Relaxed structures from a DFT study of Ag on Ru's site at the top of the slip by 1/3[1-100] on (0001) in Ru (P63/mmc)

They can include metastable forms and reference structures, such as a clean host or a free molecule. Learned potentials proposed many of the starting structures, and made any amorphous part.

A guest at one site (AgRu119), relaxed in r2SCAN with the slip held:
120
Lattice="8.1128 -4.6839 0 0 9.3679 0 0 0.8743 21.4274" pbc="T T T"
Ru 5.409 -1.562 0.987
Ru 1.352 0.779 0.994
Ru 4.057 0.779 0.994
Ru 6.761 0.78 0.988
Ru 0 3.122 0.998
Ru 2.704 3.124 0.984
Ru 5.408 3.122 0.998
Ru 1.351 5.467 0.99
Ru 4.057 5.467 0.99
Ru 6.76 5.464 0.988
Ru -0.001 7.806 0.987
Ru 2.704 7.808 0.996
Ru 4.059 -0.782 3.129
Ru 6.768 -0.785 3.141
Ru -0.001 1.561 3.124
Ru 2.704 1.563 3.139
Ru 5.409 1.561 3.124
Ru 8.11 1.562 3.132
Ru 1.351 3.904 3.126
Ru 4.058 3.904 3.126
Ru 6.754 3.899 3.141
Ru 5.411 6.246 3.132
Ru 2.704 6.251 3.133
Ru 1.35 8.586 3.129
Ru 5.413 -1.562 5.241
Ru 1.342 0.773 5.226
Ru 4.066 0.773 5.226
Ru 6.761 0.776 5.244
Ru 2.704 3.146 5.211
Ru 8.109 3.122 5.241
Ru 1.35 5.467 5.242
Ru 4.059 5.467 5.242
Ru 6.761 5.46 5.244
Ru 0.018 3.115 5.271
Ru 5.39 3.115 5.271
Ru 2.704 7.818 5.251
Ru 8.106 1.565 7.33
Ru 5.415 6.249 7.33
Ru 2.704 6.252 7.332
Ru 8.041 -3.134 7.362
Ru 4.089 -0.84 7.381
Ru 6.762 -0.786 7.36
Ru 5.481 1.55 7.362
Ag 2.704 1.553 7.445
Ru 6.76 3.898 7.36
Ru 1.32 3.976 7.385
Ru 4.089 3.976 7.385
Ru 1.319 8.528 7.381
Ru 2.704 3.962 9.649
Ru 6.757 -3.026 9.675
Ru 2.704 -0.684 9.67
Ru 5.407 -0.676 9.675
Ru 8.108 -0.702 9.671
Ru 1.307 1.665 9.728
Ru 4.102 1.665 9.728
Ru 6.764 1.658 9.675
Ru 5.414 3.982 9.671
Ru 1.352 6.345 9.653
Ru 4.057 6.345 9.653
Ru 0.002 8.692 9.675
Ru 5.403 -2.25 11.774
Ru 8.107 -2.245 11.777
Ru 1.352 0.089 11.784
Ru 4.057 0.089 11.784
Ru 6.764 0.094 11.781
Ru 2.704 2.437 11.778
Ru 5.415 2.439 11.777
Ru 1.356 4.779 11.765
Ru 4.053 4.779 11.765
Ru 6.757 4.777 11.781
Ru 0.005 7.118 11.774
Ru 2.704 7.122 11.759
Ru 6.758 -3.029 13.893
Ru 2.704 -0.691 13.894
Ru 5.409 -0.688 13.89
Ru 1.353 1.654 13.898
Ru 4.055 1.654 13.898
Ru 6.763 1.655 13.893
Ru 0.003 4 13.893
Ru 2.704 3.998 13.885
Ru 5.405 4 13.893
Ru 8.112 3.995 13.89
Ru 1.355 6.339 13.89
Ru 4.054 6.339 13.89
Ru 5.407 -2.249 16.035
Ru 8.111 -2.247 16.032
Ru 1.352 0.093 16.038
Ru 4.057 0.093 16.038
Ru 6.761 0.093 16.037
Ru 2.704 2.437 16.041
Ru 5.41 2.437 16.032
Ru 1.352 4.777 16.038
Ru 4.057 4.777 16.038
Ru 6.76 4.777 16.037
Ru 0.001 7.119 16.035
Ru 2.704 7.12 16.034
Ru 6.761 -3.029 18.166
Ru 2.704 -0.687 18.167
Ru 5.409 -0.687 18.165
Ru 1.352 1.655 18.165
Ru 4.057 1.655 18.165
Ru 6.76 1.655 18.166
Ru 0.001 3.997 18.167
Ru 2.704 3.999 18.156
Ru 5.408 3.997 18.167
Ru 1.351 6.339 18.166
Ru 4.058 6.339 18.166
Ru 0 8.681 18.165
Ru 5.409 -2.248 20.287
Ru 1.352 0.094 20.285
Ru 4.056 0.094 20.285
Ru 6.763 0.093 20.288
Ru 0.002 2.437 20.281
Ru 2.704 2.436 20.299
Ru 5.407 2.437 20.281
Ru 1.353 4.775 20.285
Ru 4.056 4.775 20.285
Ru 6.759 4.777 20.288
Ru 0 7.12 20.287
Ru 2.704 7.121 20.282

A guest at one site (AgRu119), relaxed in r2SCAN with the slip held:
120
Lattice="8.1128 -4.6839 0 0 9.3679 0 0 0.8743 21.4274" pbc="T T T"
Ru 5.405 -1.559 0.993
Ru 8.11 -1.555 0.983
Ru 1.352 0.781 0.998
Ru 4.063 0.78 0.983
Ru 6.759 0.781 0.987
Ru 2.707 3.129 0.983
Ru 5.412 3.125 0.993
Ru 8.108 3.117 0.982
Ru 1.352 5.461 0.995
Ru 4.058 5.465 0.987
Ru 6.754 5.464 0.983
Ru 2.709 7.801 0.982
Ru 8.097 -3.115 3.08
Ru 4.05 -0.779 3.14
Ru 6.757 -0.775 3.129
Ru 2.72 1.569 3.08
Ru 5.41 1.562 3.132
Ru 8.11 1.558 3.128
Ru 1.352 3.894 3.142
Ru 4.06 3.909 3.129
Ru 6.767 3.905 3.14
Ru 2.707 6.242 3.128
Ru 5.407 6.246 3.132
Ru 1.352 8.571 3.079
Ru 1.352 5.464 5.247
Ru 5.411 -1.563 5.254
Ru 8.091 -1.537 5.259
Ag 1.352 0.789 5.292
Ru 4.081 0.779 5.263
Ru 6.759 0.786 5.258
Ru 2.726 3.147 5.259
Ru 5.406 3.121 5.254
Ru 8.106 3.092 5.257
Ru 4.058 5.47 5.258
Ru 6.736 5.463 5.263
Ru 2.711 7.776 5.257
Ru 4.051 -0.795 7.348
Ru 1.352 3.901 7.337
Ru 6.766 3.889 7.348
Ru 8.033 -3.093 7.449
Ru 6.757 -0.765 7.359
Ru 2.784 1.591 7.449
Ru 5.399 1.562 7.369
Ru 4.06 3.919 7.359
Ru 0.02 6.236 7.358
Ru 2.684 6.236 7.358
Ru 5.418 6.246 7.369
Ru 1.352 8.542 7.465
Ru 6.758 -3.026 9.68
Ru 2.73 -0.688 9.689
Ru 5.398 -0.684 9.664
Ru 1.352 1.625 9.657
Ru 4.059 1.658 9.68
Ru 6.766 1.653 9.667
Ru 0.012 3.998 9.663
Ru 2.692 3.998 9.663
Ru 5.419 4 9.664
Ru 8.087 3.996 9.689
Ru 4.051 6.337 9.667
Ru 1.352 6.362 9.665
Ru 5.402 -2.246 11.779
Ru 1.352 0.092 11.778
Ru 4.062 0.098 11.78
Ru 6.764 0.09 11.766
Ru 0.003 2.437 11.774
Ru 2.701 2.437 11.774
Ru 5.415 2.438 11.779
Ru 8.11 2.433 11.777
Ru 1.352 4.777 11.765
Ru 4.053 4.774 11.766
Ru 6.756 4.782 11.78
Ru 2.707 7.117 11.777
Ru 6.761 -3.027 13.89
Ru 2.705 -0.687 13.894
Ru 5.41 -0.685 13.891
Ru 1.352 1.653 13.895
Ru 4.056 1.657 13.89
Ru 6.76 1.652 13.89
Ru 0.002 3.998 13.889
Ru 2.702 3.998 13.889
Ru 5.408 3.999 13.891
Ru 8.112 3.997 13.894
Ru 1.352 6.337 13.889
Ru 4.057 6.336 13.89
Ru 5.409 -2.249 16.034
Ru 8.112 -2.247 16.03
Ru 1.352 0.092 16.032
Ru 4.057 0.094 16.034
Ru 6.761 0.093 16.032
Ru 2.705 2.437 16.03
Ru 5.409 2.435 16.034
Ru 1.352 4.779 16.033
Ru 4.056 4.777 16.032
Ru 6.76 4.778 16.034
Ru -0.001 7.12 16.034
Ru 2.705 7.12 16.034
Ru 6.764 -3.029 18.159
Ru 2.704 -0.687 18.16
Ru 5.407 -0.685 18.165
Ru 1.352 1.656 18.167
Ru 4.054 1.655 18.159
Ru 6.76 1.655 18.165
Ru 0 3.996 18.159
Ru 2.704 3.996 18.159
Ru 5.41 3.998 18.165
Ru 1.352 6.337 18.162
Ru 4.057 6.339 18.165
Ru 0.001 8.681 18.16
Ru 5.409 -2.249 20.283
Ru 1.352 0.092 20.288
Ru 4.055 0.095 20.29
Ru 6.762 0.094 20.282
Ru 0 2.436 20.287
Ru 2.704 2.436 20.287
Ru 5.408 2.435 20.283
Ru 1.352 4.777 20.291
Ru 4.056 4.778 20.282
Ru 6.762 4.779 20.29
Ru 0 7.119 20.282
Ru 2.705 7.119 20.282

A guest at one site (AgRu119), relaxed in r2SCAN with the slip held:
120
Lattice="8.1128 -4.6839 0 0 9.3679 0 0 0.8743 21.4274" pbc="T T T"
Ru 1.332 0.769 0.932
Ru 4.077 0.769 0.932
Ru 2.704 3.146 0.938
Ru 5.413 -1.563 0.987
Ru 6.764 0.778 0.985
Ru 0.005 3.119 0.998
Ru 5.404 3.119 0.998
Ru 8.109 3.121 0.987
Ru 1.353 5.47 0.985
Ru 4.056 5.47 0.985
Ru 6.757 5.462 0.985
Ru 2.704 7.812 0.997
Ru 8.072 -3.125 3.14
Ru 4.079 -0.813 3.141
Ru 6.76 -0.781 3.141
Ag 2.704 1.558 3.12
Ru 5.449 1.559 3.14
Ru 8.112 1.561 3.14
Ru 1.334 3.939 3.139
Ru 4.074 3.939 3.139
Ru 6.761 3.903 3.141
Ru 2.704 6.246 3.138
Ru 5.409 6.244 3.14
Ru 1.329 8.555 3.141
Ru 5.415 -1.567 5.267
Ru 1.344 0.775 5.317
Ru 4.065 0.775 5.317
Ru 6.766 0.777 5.267
Ru 0.007 3.12 5.257
Ru 2.704 3.133 5.313
Ru 5.402 3.12 5.257
Ru 8.106 3.117 5.267
Ru 1.353 5.473 5.264
Ru 4.056 5.473 5.264
Ru 6.755 5.46 5.267
Ru 2.704 7.814 5.254
Ru 8.106 -3.122 7.374
Ru 4.067 -0.788 7.376
Ru 6.759 -0.786 7.361
Ru 2.704 1.566 7.378
Ru 5.415 1.562 7.374
Ru 8.111 1.555 7.369
Ru 1.355 3.918 7.37
Ru 4.054 3.918 7.37
Ru 6.763 3.898 7.361
Ru 5.411 6.239 7.369
Ru 2.704 6.25 7.358
Ru 1.341 8.58 7.376
Ru 6.754 -3.025 9.678
Ru 2.704 -0.69 9.666
Ru 5.411 -0.679 9.669
Ru 8.11 -0.694 9.672
Ru 1.351 1.653 9.676
Ru 4.057 1.653 9.676
Ru 6.767 1.659 9.678
Ru 2.704 3.991 9.663
Ru 5.411 3.99 9.672
Ru 8.11 4.005 9.669
Ru 1.35 6.341 9.667
Ru 4.059 6.341 9.667
Ru 5.407 -2.246 11.771
Ru 1.353 0.093 11.775
Ru 4.055 0.093 11.775
Ru 6.763 0.094 11.775
Ru 0 2.435 11.776
Ru 2.704 2.437 11.777
Ru 5.408 2.435 11.776
Ru 1.352 4.777 11.769
Ru 4.056 4.777 11.769
Ru 6.758 4.778 11.775
Ru 0.001 7.121 11.771
Ru 2.704 7.119 11.771
Ru 6.76 -3.029 13.889
Ru 2.704 -0.688 13.889
Ru 5.409 -0.687 13.888
Ru 1.352 1.654 13.888
Ru 4.057 1.654 13.888
Ru 6.762 1.655 13.889
Ru 0.001 3.998 13.888
Ru 2.704 3.999 13.883
Ru 5.408 3.998 13.888
Ru 1.353 6.338 13.887
Ru 4.056 6.338 13.887
Ru 0 8.681 13.888
Ru 5.409 -2.248 16.031
Ru 1.352 0.094 16.028
Ru 4.057 0.094 16.028
Ru 6.762 0.093 16.032
Ru 0.001 2.436 16.026
Ru 2.704 2.435 16.037
Ru 5.407 2.436 16.026
Ru 1.353 4.778 16.026
Ru 4.056 4.778 16.026
Ru 6.759 4.777 16.032
Ru 0 7.119 16.031
Ru 2.704 7.12 16.03
Ru 6.76 -3.029 18.161
Ru 2.704 -0.686 18.164
Ru 5.409 -0.687 18.161
Ru 1.35 1.654 18.161
Ru 4.058 1.654 18.161
Ru 6.761 1.655 18.161
Ru 0.001 3.997 18.164
Ru 2.704 3.999 18.159
Ru 5.408 3.997 18.164
Ru 1.352 6.339 18.161
Ru 4.056 6.339 18.161
Ru 0 8.681 18.161
Ru 5.408 -2.248 20.281
Ru 8.107 -2.247 20.277
Ru 1.35 0.087 20.279
Ru 4.059 0.087 20.279
Ru 6.764 0.091 20.288
Ru 2.704 2.437 20.288
Ru 5.415 2.437 20.277
Ru 1.348 4.783 20.278
Ru 4.06 4.783 20.278
Ru 6.757 4.775 20.288
Ru 0 7.12 20.281
Ru 2.704 7.123 20.287

A guest at one site (AgRu119), relaxed in r2SCAN with the slip held:
120
Lattice="8.1128 -4.6839 0 0 9.3679 0 0 0.8743 21.4274" pbc="T T T"
Ru 5.408 -1.561 0.994
Ru 8.091 -1.525 0.993
Ag 1.352 0.78 1
Ru 4.099 0.782 0.994
Ru 6.761 0.781 0.994
Ru 5.409 3.123 0.994
Ru 8.094 3.085 0.994
Ru 2.726 3.159 0.993
Ru 1.352 5.465 0.995
Ru 4.056 5.465 0.994
Ru 6.718 5.466 0.994
Ru 2.723 7.769 0.994
Ru 4.048 -0.775 3.14
Ru 6.756 -0.779 3.148
Ru 5.413 1.563 3.149
Ru 1.352 3.897 3.139
Ru 4.062 3.905 3.148
Ru 6.769 3.909 3.14
Ru -0.001 6.241 3.15
Ru 2.705 6.241 3.15
Ru 5.404 6.247 3.149
Ru 8.096 -3.112 3.196
Ru 2.721 1.572 3.196
Ru 1.352 8.564 3.196
Ru 5.405 -1.558 5.258
Ru 8.11 -1.554 5.267
Ru 1.352 0.78 5.268
Ru 4.06 0.779 5.271
Ru 6.76 0.78 5.265
Ru 2.707 3.13 5.267
Ru 5.412 3.125 5.258
Ru 8.109 3.117 5.272
Ru 1.352 5.462 5.257
Ru 4.057 5.464 5.265
Ru 6.757 5.463 5.271
Ru 2.708 7.801 5.272
Ru 8.11 -3.116 7.371
Ru 4.052 -0.778 7.365
Ru 6.758 -0.782 7.367
Ru 2.708 1.568 7.371
Ru 5.41 1.561 7.365
Ru 1.352 3.9 7.357
Ru 4.059 3.902 7.367
Ru 6.766 3.906 7.365
Ru 0.002 6.239 7.37
Ru 2.703 6.239 7.37
Ru 5.407 6.245 7.365
Ru 1.352 8.588 7.372
Ru 6.759 -3.03 9.668
Ru 2.704 -0.687 9.672
Ru 5.409 -0.687 9.667
Ru 1.352 1.649 9.673
Ru 4.058 1.654 9.668
Ru 6.761 1.657 9.669
Ru 0 3.997 9.665
Ru 2.705 3.997 9.665
Ru 5.408 3.997 9.667
Ru 1.352 6.343 9.667
Ru 4.056 6.341 9.669
Ru 0.001 8.681 9.672
Ru 5.409 -2.248 11.769
Ru 1.352 0.093 11.77
Ru 4.057 0.093 11.77
Ru 6.762 0.094 11.767
Ru 0 2.436 11.766
Ru 2.704 2.436 11.766
Ru 5.408 2.436 11.769
Ru 1.352 4.778 11.768
Ru 4.055 4.778 11.767
Ru 6.76 4.777 11.77
Ru 0 7.119 11.771
Ru 2.704 7.119 11.771
Ru 6.762 -3.029 13.881
Ru 2.704 -0.687 13.882
Ru 5.407 -0.686 13.884
Ru 1.352 1.656 13.895
Ru 4.055 1.655 13.881
Ru 6.76 1.655 13.885
Ru 0.001 3.996 13.881
Ru 2.703 3.996 13.881
Ru 5.41 3.998 13.884
Ru 1.352 6.337 13.884
Ru 4.057 6.339 13.885
Ru 0 8.681 13.882
Ru 5.408 -2.249 16.027
Ru 8.111 -2.247 16.028
Ru 1.352 0.091 16.027
Ru 4.056 0.095 16.034
Ru 6.76 0.094 16.027
Ru 2.706 2.437 16.028
Ru 5.409 2.435 16.027
Ru 1.352 4.778 16.033
Ru 4.057 4.778 16.027
Ru 6.761 4.779 16.034
Ru 0 7.118 16.027
Ru 2.704 7.118 16.027
Ru 6.755 -3.031 18.153
Ru 2.709 -0.692 18.154
Ru 5.405 -0.685 18.165
Ru 8.111 -0.681 18.153
Ru 1.352 1.655 18.162
Ru 4.062 1.653 18.153
Ru 6.761 1.655 18.161
Ru 2.706 4.003 18.153
Ru 5.412 3.999 18.165
Ru 8.108 3.992 18.154
Ru 1.352 6.336 18.165
Ru 4.056 6.339 18.161
Ru 8.095 -2.237 20.233
Ru 1.352 0.073 20.232
Ru 2.722 2.446 20.233
Ru 5.405 -2.246 20.279
Ru 4.049 0.098 20.294
Ru 6.756 0.096 20.279
Ru 5.412 2.438 20.279
Ru 1.352 4.77 20.29
Ru 4.061 4.78 20.279
Ru 6.768 4.782 20.294
Ru 0.001 7.114 20.279
Ru 2.704 7.114 20.279

A guest at one site (AgRu119), relaxed in r2SCAN with the slip held:
120
Lattice="8.1128 -4.6839 0 0 9.3679 0 0 0.8743 21.4274" pbc="T T T"
Ru 5.405 -1.558 0.995
Ru 8.109 -1.554 1.006
Ru 1.352 0.78 0.995
Ru 4.063 0.78 1.007
Ru 6.76 0.78 1
Ru 2.708 3.129 1.006
Ru 5.412 3.125 0.995
Ru 8.108 3.117 1.006
Ru 1.352 5.461 0.994
Ru 4.057 5.464 1
Ru 6.754 5.464 1.007
Ru 2.709 7.801 1.006
Ru 8.112 -3.122 3.143
Ru 4.054 -0.781 3.14
Ru 6.76 -0.779 3.145
Ru 2.705 1.562 3.143
Ru 5.409 1.56 3.147
Ru 1.352 3.904 3.139
Ru 4.057 3.905 3.145
Ru 6.763 3.903 3.14
Ru 0 6.245 3.145
Ru 2.705 6.245 3.145
Ru 5.408 6.244 3.147
Ru 1.352 8.586 3.145
Ru 5.407 -1.56 5.26
Ru 8.112 -1.562 5.262
Ru 1.352 0.782 5.256
Ru 4.054 0.778 5.265
Ru 6.761 0.782 5.26
Ru 2.705 3.122 5.262
Ru 5.41 3.124 5.26
Ru 1.352 5.463 5.261
Ru 4.056 5.466 5.26
Ru 6.763 5.462 5.265
Ru 0.003 7.806 5.267
Ru 2.702 7.806 5.267
Ru 8.102 -3.117 7.365
Ru 4.057 -0.785 7.361
Ru 6.761 -0.779 7.361
Ru 2.715 1.567 7.365
Ru 5.402 1.56 7.363
Ru 1.352 3.9 7.357
Ru 4.056 3.905 7.361
Ru 6.76 3.899 7.361
Ru 0.006 6.241 7.364
Ru 2.699 6.241 7.364
Ru 5.415 6.244 7.363
Ru 1.352 8.595 7.372
Ru 6.76 -3.028 9.659
Ru 2.706 -0.687 9.66
Ru 5.405 -0.682 9.665
Ru 1.352 1.646 9.666
Ru 4.057 1.655 9.659
Ru 6.76 1.655 9.664
Ru 0.002 3.996 9.655
Ru 2.703 3.996 9.655
Ru 5.413 4.002 9.665
Ru 8.111 3.997 9.66
Ru 1.352 6.341 9.664
Ru 4.057 6.339 9.664
Ru 5.408 -2.248 11.764
Ru 1.352 0.089 11.767
Ru 4.057 0.095 11.769
Ru 6.762 0.093 11.763
Ru 0 2.436 11.764
Ru 2.704 2.436 11.764
Ru 5.41 2.436 11.764
Ru 1.352 4.779 11.765
Ru 4.056 4.777 11.763
Ru 6.76 4.779 11.769
Ru 0 7.119 11.766
Ru 2.705 7.119 11.766
Ru 6.754 -3.029 13.875
Ru 2.711 -0.693 13.878
Ru 5.405 -0.684 13.887
Ru 8.111 -0.68 13.874
Ru 1.352 1.654 13.887
Ru 4.063 1.655 13.875
Ru 6.76 1.653 13.88
Ru 2.706 4.004 13.874
Ru 5.412 4 13.887
Ru 8.106 3.991 13.878
Ru 1.352 6.335 13.888
Ru 4.057 6.337 13.88
Ru 5.406 -2.247 16.025
Ru 8.092 -2.237 15.969
Ru 1.352 0.069 15.97
Ru 4.051 0.098 16.037
Ru 6.757 0.096 16.026
Ru 2.726 2.447 15.969
Ru 5.411 2.437 16.025
Ru 1.352 4.772 16.036
Ru 4.06 4.779 16.026
Ru 6.766 4.782 16.037
Ru 0 7.116 16.026
Ru 2.704 7.116 16.026
Ru 6.724 -3.026 18.165
Ru 2.72 -0.72 18.167
Ru 5.409 -0.688 18.166
Ru 8.093 -0.657 18.165
Ag 1.352 1.655 18.157
Ru 4.093 1.658 18.165
Ru 6.76 1.655 18.166
Ru 2.724 4.027 18.165
Ru 5.408 3.996 18.166
Ru 8.097 3.964 18.167
Ru 1.352 6.34 18.167
Ru 4.057 6.339 18.166
Ru 5.404 -2.246 20.298
Ru 8.096 -2.239 20.349
Ru 1.352 0.075 20.349
Ru 4.05 0.098 20.286
Ru 6.757 0.097 20.297
Ru 2.722 2.445 20.349
Ru 5.413 2.438 20.298
Ru 8.112 2.43 20.298
Ru 1.352 4.77 20.285
Ru 4.06 4.781 20.297
Ru 6.767 4.782 20.286
Ru 2.705 7.113 20.298
